Relaxed structures from a DFT study of Sb on As's site at the antiphase boundary on (110) in InAs (F-43m)

They can include metastable forms and reference structures, such as a clean host or a free molecule. Learned potentials proposed many of the starting structures, and made any amorphous part.

A guest at one site (As63In64Sb), relaxed in r2SCAN:
128
Lattice="8.6396 -6.1091 0 8.6396 6.1091 0 0 0 34.6394" pbc="T T T"
In 10.8 -2.764 1.04
As 4.319 -1.241 0.989
As 8.644 -1.231 0.989
As 12.956 -1.231 0.989
As 8.642 4.869 0.989
In 6.486 -2.755 1.056
In 10.8 3.342 1.063
In 6.474 3.354 1.056
In 8.644 -5.821 3.139
In 4.316 0.288 3.139
In 8.63 0.31 3.131
In 12.97 0.31 3.131
As 6.496 -4.29 3.214
As 10.8 -4.288 3.201
As 6.464 1.819 3.214
As 10.8 1.82 3.23
In 10.799 -2.662 5.295
As 4.334 -1.248 5.283
As 8.62 -1.188 5.291
As 12.979 -1.188 5.291
As 8.625 4.861 5.283
In 6.494 -2.756 5.376
In 6.465 3.353 5.376
In 10.799 3.364 5.396
As 6.442 -4.387 7.53
Sb 10.799 -4.398 7.534
As 6.518 1.723 7.53
As 10.8 1.726 7.534
In 4.441 0.062 7.568
In 8.661 0.135 7.584
In 12.939 0.135 7.584
In 17.158 0.061 7.568
As 6.5 -3.284 9.726
In 4.349 -1.707 9.678
In 8.627 -1.659 9.692
In 12.971 -1.66 9.692
As 6.458 2.825 9.726
As 10.799 2.859 9.711
In 8.61 4.402 9.678
As 10.799 -3.189 9.855
In 10.8 1.214 11.847
As 4.311 -0.324 11.935
In 2.16 1.205 11.903
In 6.461 1.2 11.869
In 15.139 1.2 11.869
As 8.649 5.785 11.936
As 8.63 -0.293 11.952
As 12.969 -0.293 11.951
As 6.486 -3.34 14.012
As 10.8 -3.342 14.043
As 6.474 2.769 14.012
As 10.8 2.758 14.01
In 4.318 -1.826 14.097
In 8.642 -1.814 14.103
In 12.957 -1.814 14.102
In 8.642 4.282 14.097
As 4.32 -0.29 16.244
As 8.638 -0.284 16.25
As 12.962 -0.284 16.25
In 2.16 1.236 16.196
In 6.477 1.24 16.174
In 10.8 1.237 16.177
In 15.123 1.24 16.174
As 8.64 5.819 16.244
As 6.482 -3.341 18.335
As 10.8 -3.338 18.347
As 6.479 2.768 18.335
As 10.8 2.77 18.334
In 4.322 -1.816 18.405
In 8.639 -1.814 18.409
In 12.961 -1.814 18.408
In 8.639 4.293 18.405
In 2.161 1.235 20.488
In 6.48 1.237 20.481
In 10.8 1.238 20.481
In 15.121 1.236 20.482
As 4.321 -0.288 20.569
As 8.64 -0.286 20.571
As 12.96 -0.286 20.57
As 8.64 5.821 20.569
As 6.481 -3.359 22.637
As 10.8 -3.359 22.64
As 6.48 2.75 22.637
As 10.8 2.75 22.637
In 4.321 -1.844 22.721
In 8.641 -1.842 22.722
In 12.96 -1.843 22.722
In 8.64 4.266 22.721
As 4.321 -0.195 24.85
As 8.641 5.914 24.85
As 8.64 -0.194 24.85
As 12.961 -0.194 24.85
In 2.161 1.381 24.9
In 6.48 1.382 24.898
In 10.801 1.383 24.898
In 15.121 1.382 24.898
In 6.482 -2.905 26.976
In 10.801 -2.905 26.975
As 4.321 -1.329 27.025
As 8.641 -1.328 27.025
As 12.96 -1.328 27.025
In 6.48 3.204 26.976
In 10.801 3.203 26.977
As 8.64 4.78 27.025
In 8.64 -5.79 29.153
As 6.481 -4.273 29.238
As 10.801 -4.274 29.234
In 4.321 0.319 29.153
In 8.641 0.321 29.153
In 12.961 0.321 29.153
As 6.48 1.836 29.238
As 10.801 1.837 29.239
As 4.322 -1.237 31.305
As 8.64 -1.235 31.305
As 12.961 -1.235 31.305
As 8.64 4.872 31.305
In 6.482 -2.76 31.393
In 10.801 -2.758 31.386
In 6.48 3.349 31.393
In 10.801 3.35 31.394
In 8.64 -5.819 33.468
As 6.482 -4.291 33.54
As 10.8 -4.295 33.527
In 4.321 0.29 33.469
In 8.64 0.294 33.467
In 12.96 0.294 33.467
As 6.479 1.818 33.54
As 10.8 1.818 33.54

A guest at one site (As63In64Sb), relaxed in r2SCAN:
128
Lattice="8.6396 -6.1091 0 8.6396 6.1091 0 0 0 34.6394" pbc="T T T"
As 4.337 -1.238 0.974
As 8.64 -1.243 0.95
As 12.944 -1.238 0.973
As 8.64 4.874 0.994
In 6.483 -2.773 1.063
In 10.798 -2.773 1.063
In 6.469 3.362 1.053
In 10.812 3.362 1.053
In 8.64 0.365 3.032
In 8.64 -5.818 3.149
In 4.336 0.268 3.132
In 12.945 0.268 3.131
As 6.459 -4.319 3.218
As 10.821 -4.319 3.217
As 6.463 1.843 3.216
As 10.817 1.843 3.216
As 4.289 -1.221 5.313
Sb 8.64 -1.217 5.316
As 12.991 -1.221 5.313
As 8.64 4.894 5.311
In 6.372 -2.824 5.407
In 10.908 -2.825 5.407
In 6.5 3.368 5.398
In 10.781 3.368 5.398
In 8.64 -5.977 7.585
As 6.457 -4.429 7.558
As 10.823 -4.429 7.559
In 4.349 0.117 7.598
In 12.931 0.117 7.598
As 6.473 1.749 7.561
As 10.808 1.748 7.562
In 8.64 0.221 7.701
As 6.488 -3.27 9.722
As 10.793 -3.269 9.722
In 4.344 -1.679 9.69
In 8.64 -1.679 9.698
In 12.937 -1.679 9.69
As 6.467 2.877 9.739
As 10.814 2.878 9.739
In 8.64 4.439 9.681
As 4.326 -0.303 11.944
As 12.954 -0.303 11.944
In 2.16 1.205 11.859
In 6.484 1.214 11.859
In 10.797 1.215 11.859
In 15.121 1.205 11.859
As 8.641 5.799 11.945
As 8.641 -0.309 11.959
As 6.481 -3.344 14.009
As 10.8 -3.344 14.009
As 6.48 2.769 14.013
As 10.801 2.768 14.013
In 4.322 -1.818 14.098
In 8.64 -1.819 14.112
In 12.958 -1.818 14.098
In 8.64 4.289 14.102
As 4.321 -0.286 16.245
As 12.96 -0.286 16.245
In 2.162 1.239 16.173
In 6.48 1.24 16.174
In 10.801 1.24 16.174
In 15.119 1.239 16.173
As 8.64 5.825 16.246
As 8.64 -0.284 16.254
As 6.48 -3.34 18.332
As 10.8 -3.34 18.332
As 6.48 2.77 18.333
As 10.8 2.77 18.333
In 4.321 -1.815 18.405
In 8.64 -1.816 18.409
In 12.96 -1.815 18.405
In 8.64 4.295 18.405
In 2.161 1.236 20.478
In 6.48 1.237 20.478
In 10.8 1.237 20.478
In 15.12 1.236 20.478
As 4.321 -0.287 20.567
As 8.64 -0.286 20.569
As 12.96 -0.287 20.566
As 8.64 5.823 20.567
As 6.48 -3.36 22.633
As 10.8 -3.36 22.633
As 6.48 2.751 22.633
As 10.8 2.751 22.633
In 4.321 -1.843 22.718
In 8.64 -1.844 22.718
In 12.96 -1.843 22.718
In 8.64 4.266 22.719
As 4.321 -0.194 24.846
As 8.64 -0.194 24.843
As 12.96 -0.194 24.846
As 8.64 5.915 24.847
In 2.161 1.382 24.895
In 6.481 1.383 24.894
In 10.8 1.383 24.894
In 15.12 1.382 24.895
In 6.48 -2.905 26.973
In 10.8 -2.905 26.973
As 4.321 -1.328 27.021
As 8.64 -1.328 27.017
As 12.96 -1.328 27.02
In 6.48 3.205 26.972
In 10.8 3.205 26.972
As 8.64 4.782 27.022
In 8.64 -5.787 29.15
In 4.322 0.32 29.149
In 8.64 0.324 29.139
In 12.959 0.32 29.148
As 6.479 -4.273 29.235
As 10.802 -4.273 29.234
As 6.48 1.839 29.234
As 10.801 1.839 29.234
As 4.322 -1.235 31.302
As 8.64 -1.24 31.283
As 12.958 -1.235 31.302
As 8.64 4.874 31.301
In 6.48 -2.762 31.391
In 10.801 -2.762 31.391
In 6.48 3.353 31.389
In 10.801 3.353 31.389
In 8.64 0.29 33.438
In 8.64 -5.823 33.468
As 6.482 -4.296 33.537
As 10.799 -4.296 33.538
In 4.327 0.3 33.46
In 12.953 0.3 33.46
As 6.486 1.824 33.536
As 10.795 1.824 33.536

A guest at one site (As63In64Sb), relaxed in r2SCAN:
128
Lattice="8.6396 -6.1091 0 8.6396 6.1091 0 0 0 34.6394" pbc="T T T"
In 10.8 -2.697 0.97
As 4.341 -1.275 0.975
As 8.622 -1.214 0.981
As 12.978 -1.214 0.981
As 8.62 4.834 0.975
In 6.499 -2.794 1.054
In 6.462 3.315 1.054
In 10.8 3.336 1.07
In 8.532 -5.91 3.151
As 6.453 -4.295 3.241
In 4.429 0.199 3.151
In 8.658 0.29 3.154
In 12.943 0.29 3.154
As 6.508 1.814 3.241
As 10.8 1.822 3.243
Sb 10.8 -4.3 3.256
As 4.343 -1.253 5.341
As 8.619 -1.19 5.338
As 12.981 -1.19 5.338
As 8.618 4.856 5.341
In 6.498 -2.767 5.424
In 6.463 3.343 5.423
In 10.8 3.367 5.405
In 10.8 -2.654 5.518
As 10.8 1.725 7.545
In 8.65 -5.966 7.592
As 6.494 -4.39 7.564
As 10.8 -4.368 7.574
In 4.311 0.143 7.592
In 8.632 0.159 7.605
In 12.969 0.159 7.605
As 6.467 1.719 7.564
As 6.486 -3.241 9.729
In 4.315 -1.675 9.673
In 8.648 -1.668 9.682
In 12.953 -1.668 9.682
As 6.475 2.868 9.729
As 10.8 2.853 9.724
In 8.646 4.435 9.674
As 10.8 -3.252 9.755
As 4.322 -0.308 11.938
As 8.639 -0.3 11.943
As 12.962 -0.3 11.943
In 2.161 1.206 11.873
In 6.478 1.215 11.855
In 10.8 1.212 11.858
In 15.123 1.215 11.855
As 8.639 5.802 11.938
As 6.482 -3.341 14.009
As 10.8 -3.339 14.015
As 6.479 2.768 14.009
As 10.8 2.771 14.007
In 4.322 -1.817 14.095
In 8.64 -1.816 14.097
In 12.961 -1.816 14.097
In 8.638 4.292 14.095
As 4.32 -0.285 16.241
As 8.64 -0.283 16.243
As 12.96 -0.283 16.243
In 2.161 1.24 16.174
In 6.48 1.24 16.171
In 10.8 1.242 16.169
In 15.121 1.24 16.171
As 8.64 5.824 16.242
As 6.481 -3.339 18.329
As 10.8 -3.338 18.331
As 6.48 2.77 18.329
As 10.8 2.77 18.329
In 4.321 -1.815 18.401
In 8.64 -1.814 18.401
In 12.96 -1.814 18.401
In 8.64 4.295 18.401
In 2.161 1.236 20.474
In 6.48 1.237 20.474
In 10.8 1.237 20.474
In 15.121 1.237 20.474
As 4.321 -0.287 20.563
As 8.64 -0.286 20.563
As 12.96 -0.286 20.563
As 8.64 5.822 20.563
As 6.481 -3.36 22.63
As 10.8 -3.359 22.628
As 6.48 2.749 22.63
As 10.8 2.75 22.63
In 4.321 -1.844 22.715
In 8.641 -1.843 22.714
In 12.96 -1.843 22.714
In 8.64 4.265 22.715
As 4.321 -0.196 24.843
As 8.64 -0.194 24.842
As 12.96 -0.194 24.842
As 8.64 5.913 24.843
In 2.161 1.381 24.887
In 6.48 1.381 24.891
In 10.8 1.382 24.891
In 15.121 1.381 24.89
In 6.482 -2.907 26.969
In 10.8 -2.904 26.96
As 4.322 -1.331 27.018
As 8.64 -1.328 27.017
As 12.96 -1.328 27.017
In 6.479 3.202 26.969
In 10.8 3.203 26.969
As 8.639 4.778 27.018
In 8.64 -5.793 29.147
In 4.321 0.316 29.147
In 8.64 0.321 29.145
In 12.961 0.321 29.145
As 6.482 -4.274 29.231
As 10.8 -4.277 29.216
As 6.479 1.836 29.231
As 10.8 1.835 29.23
As 4.319 -1.243 31.299
As 8.645 -1.232 31.298
As 12.956 -1.232 31.298
As 8.642 4.866 31.299
In 6.487 -2.755 31.383
In 10.8 -2.765 31.366
In 10.8 3.341 31.389
In 6.474 3.355 31.382
In 8.644 -5.83 33.467
As 6.497 -4.296 33.522
As 10.8 -4.297 33.508
In 4.317 0.279 33.467
In 8.63 0.303 33.458
In 12.971 0.303 33.458
As 6.464 1.813 33.522
As 10.8 1.815 33.541

A guest at one site (As63In64Sb), relaxed in r2SCAN:
128
Lattice="8.6396 -6.1091 0 8.6396 6.1091 0 0 0 34.6394" pbc="T T T"
As 4.291 -1.242 1.004
Sb 8.64 -1.241 0.998
As 12.99 -1.242 1.004
As 8.64 4.875 1.006
In 6.374 -2.854 1.081
In 10.906 -2.854 1.082
In 6.5 3.34 1.076
In 10.781 3.34 1.076
In 8.64 -5.823 3.162
In 4.338 0.263 3.176
In 12.942 0.263 3.176
As 6.46 -4.327 3.272
As 10.82 -4.328 3.272
In 8.64 0.367 3.267
As 6.46 1.845 3.268
As 10.82 1.844 3.268
As 4.339 -1.221 5.345
As 12.942 -1.221 5.344
As 8.64 4.89 5.326
In 6.485 -2.747 5.413
In 10.795 -2.747 5.413
As 8.64 -1.22 5.362
In 6.468 3.388 5.424
In 10.813 3.388 5.423
As 6.482 -4.39 7.547
As 10.798 -4.39 7.547
As 6.484 1.732 7.55
As 10.796 1.732 7.55
In 8.64 -5.969 7.592
In 8.64 0.148 7.62
In 4.328 0.156 7.6
In 12.952 0.156 7.6
As 6.48 -3.252 9.721
As 10.8 -3.252 9.721
In 4.322 -1.672 9.674
In 8.64 -1.676 9.689
In 12.958 -1.672 9.674
As 6.479 2.863 9.726
As 10.801 2.863 9.726
In 8.64 4.437 9.676
As 4.321 -0.305 11.937
As 8.64 -0.304 11.946
As 12.959 -0.305 11.936
In 2.161 1.211 11.851
In 6.48 1.212 11.853
In 10.8 1.212 11.853
In 15.119 1.211 11.851
As 8.64 5.806 11.936
As 6.48 -3.341 14.003
As 10.8 -3.341 14.003
As 6.48 2.769 14.004
As 10.8 2.769 14.004
In 4.321 -1.817 14.092
In 8.64 -1.819 14.098
In 12.96 -1.817 14.092
In 8.64 4.292 14.091
As 4.321 -0.284 16.238
As 8.64 -0.284 16.24
As 12.959 -0.284 16.238
In 2.161 1.24 16.166
In 6.48 1.241 16.166
In 10.8 1.241 16.166
In 15.12 1.24 16.166
As 8.64 5.825 16.237
As 6.48 -3.339 18.325
As 10.8 -3.339 18.325
As 6.48 2.771 18.325
As 10.8 2.771 18.325
In 4.321 -1.814 18.397
In 8.64 -1.814 18.397
In 12.959 -1.814 18.397
In 8.64 4.296 18.397
In 2.161 1.237 20.471
In 6.48 1.238 20.47
In 10.8 1.238 20.47
In 15.119 1.237 20.471
As 4.321 -0.286 20.559
As 8.64 -0.285 20.557
As 12.959 -0.286 20.559
As 8.64 5.823 20.559
As 6.48 -3.36 22.626
As 10.8 -3.36 22.626
As 6.48 2.752 22.625
As 10.8 2.752 22.625
In 4.321 -1.843 22.71
In 8.64 -1.844 22.706
In 12.959 -1.843 22.71
In 8.64 4.268 22.711
As 4.321 -0.195 24.839
As 8.64 -0.193 24.828
As 12.959 -0.195 24.839
As 8.64 5.917 24.839
In 2.162 1.383 24.889
In 6.48 1.384 24.886
In 10.8 1.384 24.886
In 15.119 1.383 24.889
In 6.48 -2.906 26.968
In 10.801 -2.907 26.968
As 4.322 -1.327 27.015
As 8.64 -1.329 27
As 12.959 -1.327 27.015
In 6.479 3.206 26.964
In 10.801 3.206 26.964
As 8.64 4.78 27.013
In 8.64 -5.796 29.145
In 4.328 0.328 29.139
In 8.64 0.32 29.118
In 12.953 0.328 29.139
As 6.482 -4.278 29.229
As 10.798 -4.278 29.229
As 6.485 1.844 29.228
As 10.795 1.844 29.228
As 4.338 -1.237 31.284
As 8.64 -1.242 31.26
As 12.942 -1.237 31.284
As 8.64 4.875 31.304
In 6.484 -2.772 31.391
In 10.797 -2.772 31.391
In 6.468 3.366 31.38
In 10.812 3.366 31.38
In 8.64 0.363 33.357
In 8.64 -5.825 33.477
As 6.459 -4.325 33.528
As 10.821 -4.325 33.528
In 4.338 0.264 33.458
In 12.942 0.264 33.458
As 6.464 1.842 33.527
As 10.816 1.842 33.527
